Relaxed structures: Fm-3m Pt(110) on R-3m B6As(01-12)

6 cells of Pt(110) on 2 of B6As(01-12), with [1-10] along [01-1-1]; the film is strained by +3.8% and −4.6% in the plane and +0.2% along its normal. The learned potential PET-MAD placed the film on the substrate, for up to three pairs of terminations. DFT then relaxed up to 6 Å on each side of the interface, with the rest of the substrate held and the rest of the film rigid, and the same atoms of each slab alone.

The interface (As20B120Pt54), relaxed in r2SCAN+rVV10:
194
Lattice="5.3108 0 0 0 12.26 0 0 0 44.8" pbc="T T F"
B 3.676 3.069 6.843
B 3.676 9.199 6.843
B 5.069 2.263 6.948
B 5.069 8.393 6.948
As 2.545 -0.001 7.007
B 5.069 3.874 6.95
As 2.545 6.129 7.007
B 5.069 10.004 6.95
B 3.617 1.594 7.701
B 3.618 4.538 7.704
B 3.617 7.724 7.701
B 3.618 10.668 7.704
B 0.916 3.068 8.024
B 0.916 9.198 8.024
B 2.628 3.066 8.207
B 2.628 9.196 8.207
B 5.209 1.631 8.516
B 5.207 4.504 8.519
B 5.209 7.761 8.516
B 5.207 10.634 8.519
As 0.968 0.002 8.857
As 0.968 6.133 8.857
B 3.733 2.108 9.427
B 3.731 4.021 9.43
B 3.733 8.238 9.427
B 3.731 10.151 9.43
B 5.227 3.066 9.515
B 5.227 9.196 9.515
B 1.864 0 10.634
B 1.864 6.13 10.634
B 3.347 0.954 10.702
B 3.347 5.176 10.702
B 3.347 7.084 10.702
B 3.347 11.306 10.702
As 0.895 3.064 11.255
As 0.895 9.194 11.255
B 1.884 1.383 11.667
B 1.884 4.747 11.667
B 1.884 7.513 11.667
B 1.884 10.877 11.667
B 4.444 0 11.919
B 4.444 6.13 11.919
B 0.883 0 12.162
B 0.883 6.13 12.162
B 3.443 1.383 12.415
B 3.443 4.747 12.415
B 3.443 7.513 12.415
B 3.443 10.877 12.415
As 4.429 3.065 12.836
As 4.429 9.195 12.836
B 1.979 0.95 13.388
B 1.979 5.18 13.388
B 1.979 7.08 13.388
B 1.979 11.31 13.388
B 3.48 0 13.452
B 3.48 6.13 13.452
B 0.074 3.065 14.587
B 0.074 9.195 14.587
B 1.575 2.115 14.651
B 1.575 4.014 14.651
B 1.575 8.245 14.651
B 1.575 10.145 14.651
As 4.436 0 15.203
As 4.436 6.13 15.203
B 0.111 1.682 15.625
B 0.111 4.448 15.625
B 0.111 7.812 15.625
B 0.111 10.578 15.625
B 2.671 3.065 15.877
B 2.671 9.195 15.877
B 4.42 3.065 16.12
B 4.42 9.195 16.12
B 1.67 1.682 16.373
B 1.67 4.448 16.373
B 1.67 7.812 16.373
B 1.67 10.578 16.373
As 2.656 0 16.794
As 2.656 6.13 16.794
B 0.206 2.115 17.346
B 0.206 4.014 17.346
B 0.206 8.245 17.346
B 0.206 10.145 17.346
B 1.707 3.065 17.41
B 1.707 9.195 17.41
B 3.612 0 18.545
B 3.612 6.13 18.545
B 5.113 0.95 18.609
B 5.113 5.18 18.609
B 5.113 7.08 18.609
B 5.113 11.31 18.609
As 2.663 3.065 19.161
As 2.663 9.195 19.161
B 3.649 1.383 19.583
B 3.649 4.747 19.583
B 3.649 7.513 19.583
B 3.649 10.877 19.583
B 0.898 0 19.836
B 0.898 6.13 19.836
B 2.647 0 20.078
B 2.647 6.13 20.078
B 5.208 1.383 20.331
B 5.208 4.747 20.331
B 5.208 7.513 20.331
B 5.208 10.877 20.331
As 0.877 3.07 20.738
As 0.889 9.194 20.741
B 3.734 0.948 21.282
B 3.745 5.18 21.305
B 3.748 7.077 21.311
B 3.742 11.311 21.299
B 5.231 0.002 21.37
B 5.245 6.125 21.384
B 3.321 2.116 22.507
B 1.834 3.075 22.474
B 1.852 9.194 22.479
B 3.345 4.003 22.559
B 3.347 8.232 22.595
B 3.347 10.165 22.583
As 0.851 0.013 23.132
As 0.877 6.106 23.17
B 1.858 1.667 23.471
B 1.892 4.436 23.546
B 1.864 7.786 23.541
B 1.868 10.619 23.507
B 4.437 3.03 23.757
B 4.447 9.201 23.788
B 0.876 9.206 23.94
B 0.869 3.047 23.989
B 3.418 1.629 24.171
B 3.465 4.401 24.298
B 3.434 7.795 24.331
B 3.441 10.612 24.31
As 4.428 0.037 24.818
As 4.4 6.092 24.816
B 1.981 10.056 25.118
B 1.95 2.153 25.154
B 2.008 3.905 25.233
B 1.978 8.395 25.153
B 3.514 2.921 25.296
B 3.517 9.214 25.306
Pt 4.329 1.475 26.799
Pt 1.742 5.124 26.909
Pt 1.651 1.211 26.991
Pt 4.439 5.408 27.075
Pt 1.626 9.352 27.073
Pt 4.317 9.378 27.197
Pt 0.385 3.262 28.332
Pt 3.024 3.25 28.331
Pt 0.318 11.483 28.295
Pt 2.983 11.477 28.304
Pt 0.354 7.335 28.387
Pt 3.002 7.305 28.363
Pt 4.319 1.234 29.71
Pt 1.666 1.195 29.759
Pt 4.325 5.243 29.759
Pt 1.674 5.297 29.758
Pt 1.633 9.357 29.78
Pt 4.285 9.432 29.861
Pt 0.311 11.451 31.145
Pt 0.326 3.237 31.153
Pt 2.979 3.233 31.162
Pt 0.316 7.316 31.172
Pt 2.975 7.318 31.169
Pt 2.962 11.441 31.151
Pt 1.645 1.201 32.562
Pt 4.3 1.201 32.562
Pt 1.645 5.288 32.562
Pt 4.3 5.288 32.562
Pt 1.645 9.375 32.562
Pt 4.3 9.375 32.562
Pt 0.32 3.245 33.93
Pt 2.975 3.245 33.93
Pt 0.32 7.332 33.93
Pt 2.975 7.332 33.93
Pt 0.32 11.419 33.93
Pt 2.975 11.419 33.93
Pt 1.651 1.203 35.302
Pt 4.306 1.203 35.302
Pt 1.651 5.29 35.302
Pt 4.306 5.29 35.302
Pt 1.651 9.377 35.302
Pt 4.306 9.377 35.302
Pt 0.329 3.245 36.819
Pt 2.984 3.245 36.819
Pt 0.329 7.332 36.819
Pt 2.984 7.332 36.819
Pt 0.329 11.418 36.819
Pt 2.984 11.418 36.819
Pt 1.662 1.202 37.972
Pt 4.317 1.202 37.972
Pt 1.662 5.288 37.972
Pt 4.317 5.288 37.972
Pt 1.662 9.375 37.972
Pt 4.317 9.375 37.972

The strained slab of Fm-3m Pt(110) alone (Pt54), relaxed in r2SCAN+rVV10:
54
Lattice="5.3108 0 0 0 12.26 0 0 0 24" pbc="T T F"
Pt 1.714 1.198 6.614
Pt 4.37 1.198 6.614
Pt 1.714 5.285 6.613
Pt 4.37 5.285 6.614
Pt 1.714 9.372 6.613
Pt 4.37 9.372 6.613
Pt 0.377 3.241 7.741
Pt 3.032 3.241 7.743
Pt 0.377 7.328 7.742
Pt 3.032 7.327 7.74
Pt 0.377 11.413 7.742
Pt 3.032 11.414 7.741
Pt 1.656 1.194 9.27
Pt 4.312 1.194 9.27
Pt 1.656 5.281 9.269
Pt 4.312 5.281 9.27
Pt 1.656 9.367 9.269
Pt 4.312 9.367 9.269
Pt 0.308 3.235 10.611
Pt 2.963 3.236 10.612
Pt 0.308 7.322 10.611
Pt 2.963 7.322 10.611
Pt 0.308 11.409 10.611
Pt 2.963 11.408 10.611
Pt 1.63 1.19 12.006
Pt 4.286 1.19 12.006
Pt 1.63 5.277 12.006
Pt 4.286 5.277 12.006
Pt 1.63 9.364 12.006
Pt 4.286 9.364 12.006
Pt 0.305 3.235 13.375
Pt 2.961 3.235 13.375
Pt 0.305 7.321 13.375
Pt 2.961 7.321 13.375
Pt 0.305 11.408 13.375
Pt 2.961 11.408 13.375
Pt 1.636 1.192 14.747
Pt 4.291 1.192 14.747
Pt 1.636 5.279 14.747
Pt 4.291 5.279 14.747
Pt 1.636 9.366 14.747
Pt 4.291 9.366 14.747
Pt 0.314 3.234 16.264
Pt 2.969 3.234 16.264
Pt 0.314 7.321 16.264
Pt 2.969 7.321 16.264
Pt 0.314 11.408 16.264
Pt 2.969 11.408 16.264
Pt 1.647 1.191 17.416
Pt 4.302 1.191 17.416
Pt 1.647 5.278 17.416
Pt 4.302 5.278 17.416
Pt 1.647 9.364 17.416
Pt 4.302 9.364 17.416
